Relaxed surfaces of Ga4O5 (C2/m)

Miller indices refer to the conventional cell with roughly a = 23.6 Å, b = 3.0 Å, c = 5.8 Å, beta = 90.5°. A slab's termination, or an adsorbate's site, needn't be the most stable one. Unless it was free, the lattice is the bulk crystal's, which may come from another functional.

A (100) slab (8 Ga and 10 O atoms), relaxed in r2SCAN:
18
Lattice="3.0191 0 0 0 5.7211 0 0 0 24.4342" pbc="T T F"
Ga 0 0.489 6.825
O 0 2.219 7.791
Ga 1.51 3.312 8.209
O 0 4.701 8.265
O 1.51 3.527 10.136
O 1.51 0.484 10.23
Ga 0 5.014 10.21
Ga 1.51 2.02 11.23
O 0 4.839 12.169
O 0 2.06 12.266
Ga 1.51 4.879 13.205
O 1.51 0.694 14.204
Ga 0 1.885 14.224
O 1.51 3.371 14.298
O 0 2.197 16.169
Ga 1.51 3.587 16.225
O 0 4.679 16.643
Ga 0 0.689 17.61
